Relaxed crystal structures

TlSbS2 (C2/c), relaxed in r2SCAN:
{"group": "C2/c", "cell": {"a": 9.546, "b": 8.112, "c": 6.935, "beta": 122.2}, "sites": [["Tl", "4e", 0, 0.5999, 0.25], ["Sb", "4e", 0, 0.1021, 0.25], ["S", "8f", 0.1858, 0.9108, 0.2215]]}

PbHgS2 (C2/m), relaxed in PBEsol:
{"group": "C2/m", "cell": {"a": 6.955, "b": 4.234, "c": 6.658, "beta": 102.28}, "sites": [["Pb", "2a", 0, 0, 0], ["Hg", "2d", 0.5, 0, 0.5], ["S", "4i", 0.7205, 0, 0.2609]]}

BaHgS2 (C2/m), relaxed in PBEsol:
{"group": "C2/m", "cell": {"a": 7.625, "b": 4.736, "c": 6.684, "beta": 95.34}, "sites": [["Ba", "2a", 0, 0, 0], ["Hg", "2d", 0.5, 0, 0.5], ["S", "4i", 0.6887, 0, 0.2456]]}

RbTlS2 (I4/mcm), relaxed in r2SCAN:
{"group": "I4/mcm", "cell": {"a": 8.068, "c": 7.002}, "sites": [["Rb", "4a", 0, 0, 0.25], ["Tl", "4b", 0, 0.5, 0.25], ["S", "8h", 0.1657, 0.6657, 0]]}

TlAsS2 (Cc), relaxed in r2SCAN:
{"group": "Cc", "cell": {"a": 9.531, "b": 7.761, "c": 6.711, "beta": 121}, "sites": [["Tl", "4a", 0, 0.5706, 0.25], ["As", "4a", -0.0355, 0.0758, 0.2732], ["S", "4a", 0.1381, 0.9251, 0.1844], ["S", "4a", 0.792, 0.8743, 0.2415]]}

TlAsS2 (Cc), relaxed in r2SCAN:
{"group": "Cc", "cell": {"a": 7.816, "b": 10.216, "c": 6.537, "beta": 118.01}, "sites": [["Tl", "4a", 0, 0.6597, 0.25], ["As", "4a", -0.0638, 0.0465, 0.3252], ["S", "4a", 0.1615, 0.972, 0.2205], ["S", "4a", 0.7471, 0.8776, 0.2815]]}

TlInS2 (I4cm), relaxed in r2SCAN:
{"group": "I4cm", "cell": {"a": 7.904, "c": 6.701}, "sites": [["Tl", "4a", 0, 0, 0.287], ["In", "4b", 0, 0.5, 0.269], ["S", "8c", 0.1658, 0.6658, 0.0191]]}

AgBiS2 (C2/c), relaxed in r2SCAN:
{"group": "C2/c", "cell": {"a": 13.006, "b": 4.301, "c": 13.701, "beta": 99.45}, "sites": [["Ag", "4e", 0, 0.0138, 0.25], ["Ag", "4b", 0, 0.5, 0], ["Bi", "8f", 0.2525, 0.027, 0.1247], ["S", "8f", 0.1368, 0.6074, 0.1952], ["S", "8f", 0.1079, 0.1373, 0.4226]]}

TlSbS2 (P-1), relaxed in r2SCAN:
{"group": "P-1", "cell": {"a": 6.298, "b": 6.318, "c": 6.966, "alpha": 104.01, "beta": 119.52, "gamma": 92.14}, "sites": [["Tl", "2i", 0.3609, 0.6511, 0.2251], ["Sb", "2i", 0.89, 0.0817, 0.2321], ["S", "2i", 0.2775, 0.1732, 0.2496], ["S", "2i", 0.9276, 0.7257, 0.3263]]}

AgBiS2 (P3121), relaxed in r2SCAN:
{"group": "P3_121", "cell": {"a": 4.102, "c": 19.189}, "sites": [["Ag", "3a", 0.3157, 0, "1/3"], ["Bi", "3b", 0.265, 0, "5/6"], ["S", "6c", 0.1321, 0.4663, 0.4166]]}

AgBiS2 (C2/c), relaxed in r2SCAN:
{"group": "C2/c", "cell": {"a": 7.937, "b": 7.957, "c": 6.91, "beta": 123.82}, "sites": [["Ag", "4e", 0, 0.611, 0.25], ["Bi", "4e", 0, 0.117, 0.25], ["S", "8f", 0.2383, 0.883, 0.2439]]}
